Relaxed point defects in CdSiN2 (Pna21)

Each is one defect in a periodic cell, named by the atoms that it adds and removes. Nearby atoms may have rearranged, and its site needn't be the most stable one. Unless it was free, the lattice is the bulk crystal's, which may come from another functional.

Cr in place of one Cd atom (Cd15CrN32Si16, charge -1, atomic moments summing to 3.9 μB), loosely relaxed in HSE06:
64
Lattice="-5.3795 -6.7143 5.2497 5.3795 -6.7143 5.2497 -5.3795 6.7143 5.2497" pbc="T T T"
N -2.022 2.233 2.261
Cd -0.399 -0.793 2.556
N -0.229 -3.896 4.359
N -2.885 0.544 4.355
N -0.667 -1.137 4.842
N -3.358 -2.199 4.863
Cd 0.399 -5.875 5.247
Cd -2.362 -4.228 5.246
Cd 3.191 -4.247 5.246
Cd -4.966 0.835 5.243
Cd -2.264 2.53 5.244
Cr -4.939 -5.85 5.299
Si -5.037 -2.522 5.252
Si 0.328 -2.52 5.26
Si -2.342 -0.835 5.258
Si -5.05 4.208 5.265
N -2.482 -7.257 6.98
N 2.867 -7.248 6.978
N -5.183 -2.801 6.974
N 0.184 -2.8 6.98
N -2.48 -0.53 6.973
N -5.185 3.892 6.982
N -4.694 -5.562 7.497
N 0.674 -5.563 7.495
N -2.012 -4.496 7.497
N -4.707 1.145 7.487
N -7.398 2.214 7.481
N -2.012 2.218 7.492
Cd -3.105 -9.243 7.877
Cd 2.278 -9.238 7.87
Cd -0.413 -7.548 7.863
Si -3.029 -5.875 7.879
Si 2.355 -5.866 7.89
Si -5.704 -4.197 7.87
Si -0.338 -4.185 7.887
Cd -3.099 -2.518 7.866
Cd -5.803 -0.828 7.875
Cd -0.397 -0.791 7.925
Si -3.025 0.842 7.886
Si -5.723 2.52 7.893
N -0.165 -10.596 9.58
N -2.879 -6.188 9.595
N -5.573 -3.886 9.591
N -0.199 -3.894 9.604
N -8.282 0.515 9.574
N -2.921 0.527 9.594
N -3.358 -8.959 10.123
N -0.669 -7.849 10.109
N -8.741 -2.237 10.121
N -3.363 -2.212 10.113
N -6.065 -1.137 10.118
N -0.674 -1.141 10.127
Si -2.354 -7.568 10.505
Cd -4.963 -5.884 10.47
Cd -2.282 -4.189 10.487
Si -5.047 -2.511 10.506
Si -7.763 -0.832 10.506
Si -2.341 -0.829 10.511
N -2.493 -7.255 12.214
N -5.181 -2.817 12.217
N -4.697 -5.564 12.687
Cd -3.112 -9.234 13.116
Si -3.035 -5.88 13.132
Si -5.7 -4.202 13.139

Cr in place of one Cd atom (Cd15CrN32Si16, charge +4, atomic moments summing to 1.8 μB), loosely relaxed in HSE06:
64
Lattice="-5.3795 -6.7143 5.2497 5.3795 -6.7143 5.2497 -5.3795 6.7143 5.2497" pbc="T T T"
N -2.002 2.223 2.237
Cd -0.377 -0.824 2.63
N -0.229 -3.919 4.333
N -2.901 0.56 4.377
N -3.367 -2.215 4.835
N -0.684 -1.141 4.862
Cr -4.855 -5.869 5.183
Cd -2.273 -4.151 5.245
Cd 3.104 -4.198 5.235
Si 0.307 -2.53 5.188
Cd -4.993 0.838 5.223
Cd 0.395 -5.878 5.25
Si -5.017 -2.539 5.284
Si -2.373 -0.837 5.261
Cd -2.217 2.518 5.263
Si -5.013 4.237 5.291
N 0.156 -2.833 6.936
N -2.488 -7.294 6.99
N 2.905 -7.167 6.973
N -5.159 -2.785 6.987
N -2.48 -0.55 6.987
N -5.225 3.918 6.979
N -4.691 -5.562 7.143
N -4.704 1.155 7.445
N 0.667 -5.525 7.519
N -2.039 -4.494 7.482
N -7.419 2.179 7.53
N -2.003 2.227 7.524
Si -3.013 -5.896 7.834
Si -5.7 -4.169 7.834
Cd -3.119 -9.273 7.873
Cd 2.299 -9.264 7.857
Cd -0.41 -7.572 7.868
Si 2.332 -5.802 7.945
Si -0.39 -4.207 7.927
Cd -3.108 -2.515 7.906
Cd -5.778 -0.802 7.851
Cd -0.434 -0.805 7.856
Si -3.037 0.85 7.87
Si -5.73 2.505 7.867
N -5.488 -3.908 9.549
N -2.941 -6.211 9.551
N -0.273 -3.777 9.596
N -2.913 0.569 9.587
N -0.064 -10.839 9.707
N -8.518 0.517 9.697
N -0.705 -7.942 10.076
N -8.724 -2.248 10.114
N -6.063 -1.133 10.105
N -3.382 -8.975 10.157
N -3.295 -2.171 10.202
N -0.522 -0.855 10.224
Si -2.371 -7.573 10.503
Cd -4.977 -5.891 10.497
Cd -2.299 -4.235 10.513
Si -5.02 -2.513 10.515
Si -2.333 -0.745 10.497
Si -7.733 -0.893 10.552
N -2.501 -7.261 12.232
N -5.154 -2.848 12.242
N -4.728 -5.61 12.741
Cd -3.059 -9.216 13.139
Si -3.063 -5.89 13.116
Si -5.703 -4.237 13.137

Cr in place of one Cd atom (Cd15CrN32Si16, charge -2, atomic moments summing to 3.3 μB), loosely relaxed in HSE06:
64
Lattice="-5.3795 -6.7143 5.2497 5.3795 -6.7143 5.2497 -5.3795 6.7143 5.2497" pbc="T T T"
N -2.011 2.227 2.261
Cd -0.398 -0.793 2.564
N -0.229 -3.894 4.358
N -2.883 0.543 4.352
N -0.679 -1.145 4.849
N -3.368 -2.192 4.863
Cd 0.399 -5.878 5.247
Cd -2.363 -4.225 5.247
Cd 3.184 -4.238 5.244
Cd -4.968 0.832 5.242
Cd -2.261 2.533 5.244
Cr -4.931 -5.839 5.302
Si -5.042 -2.521 5.253
Si 0.321 -2.522 5.262
Si -2.35 -0.834 5.26
Si -5.054 4.21 5.266
N -2.485 -7.255 6.974
N 2.87 -7.242 6.976
N -5.184 -2.807 6.971
N 0.179 -2.804 6.979
N -2.483 -0.524 6.972
N -5.193 3.891 6.979
N -4.687 -5.559 7.488
N 0.684 -5.555 7.498
N -2.007 -4.505 7.499
N -4.699 1.153 7.491
N -7.392 2.206 7.484
N -2.001 2.215 7.495
Cd -3.105 -9.245 7.874
Cd 2.281 -9.239 7.869
Cd -0.412 -7.544 7.861
Si -3.026 -5.878 7.877
Si 2.361 -5.864 7.891
Si -5.698 -4.198 7.87
Si -0.337 -4.186 7.888
Cd -3.099 -2.521 7.866
Cd -5.8 -0.826 7.871
Cd -0.399 -0.792 7.924
Si -3.02 0.846 7.886
Si -5.721 2.52 7.894
N -0.159 -10.596 9.58
N -2.884 -6.195 9.59
N -5.563 -3.883 9.586
N -0.2 -3.886 9.599
N -8.283 0.507 9.57
N -2.914 0.527 9.591
N -3.369 -8.955 10.124
N -0.682 -7.86 10.109
N -8.748 -2.232 10.122
N -3.367 -2.203 10.118
N -6.071 -1.144 10.118
N -0.677 -1.138 10.135
Si -2.362 -7.571 10.503
Cd -4.966 -5.889 10.474
Cd -2.285 -4.191 10.486
Si -5.047 -2.511 10.507
Si -7.765 -0.834 10.504
Si -2.343 -0.825 10.513
N -2.495 -7.253 12.209
N -5.182 -2.823 12.215
N -4.691 -5.563 12.694
Cd -3.11 -9.236 13.115
Si -3.03 -5.883 13.132
Si -5.695 -4.203 13.141

Cr in place of one Cd atom (Cd15CrN32Si16, charge +3, atomic moments summing to 1.1 μB), loosely relaxed in HSE06:
64
Lattice="-5.3795 -6.7143 5.2497 5.3795 -6.7143 5.2497 -5.3795 6.7143 5.2497" pbc="T T T"
N -1.999 2.213 2.238
Cd -0.378 -0.826 2.641
N -0.219 -3.908 4.357
N -2.899 0.565 4.374
N -3.367 -2.207 4.834
N -0.683 -1.136 4.841
Cr -4.864 -5.875 5.196
Cd 3.088 -4.176 5.238
Cd -4.989 0.846 5.222
Cd 0.402 -5.867 5.269
Cd -2.267 -4.139 5.253
Si -5.016 -2.536 5.283
Si 0.322 -2.523 5.256
Si -2.363 -0.828 5.259
Cd -2.219 2.524 5.256
Si -5.012 4.231 5.293
N -2.479 -7.283 6.986
N 2.9 -7.173 6.971
N -5.154 -2.789 6.984
N 0.183 -2.801 6.974
N -2.496 -0.535 6.977
N -5.221 3.915 6.982
N -4.676 -5.554 7.147
N 0.656 -5.553 7.533
N -2.03 -4.486 7.479
N -4.706 1.158 7.458
N -7.415 2.185 7.543
N -2.003 2.231 7.522
Si -2.992 -5.883 7.836
Si -5.704 -4.168 7.833
Cd -0.439 -0.845 7.842
Cd -3.118 -9.256 7.884
Cd 2.298 -9.258 7.859
Cd -0.4 -7.56 7.872
Si 2.326 -5.809 7.936
Si -0.36 -4.16 7.895
Cd -3.092 -2.512 7.895
Cd -5.783 -0.806 7.85
Si -3.034 0.853 7.869
Si -5.724 2.511 7.891
N -5.489 -3.908 9.549
N -2.929 -6.193 9.555
N -0.263 -3.786 9.601
N -2.905 0.571 9.588
N -0.065 -10.839 9.706
N -8.517 0.516 9.696
N -3.377 -8.956 10.117
N -0.702 -7.939 10.084
N -8.724 -2.244 10.123
N -6.059 -1.131 10.106
N -3.295 -2.172 10.189
N -0.523 -0.857 10.239
Si -2.375 -7.576 10.495
Cd -4.975 -5.9 10.497
Cd -2.284 -4.229 10.513
Si -5.017 -2.513 10.511
Si -2.338 -0.747 10.501
Si -7.731 -0.892 10.55
N -2.494 -7.256 12.229
N -5.154 -2.853 12.238
N -4.73 -5.616 12.747
Cd -3.121 -9.233 13.113
Si -3.061 -5.891 13.119
Si -5.704 -4.241 13.137
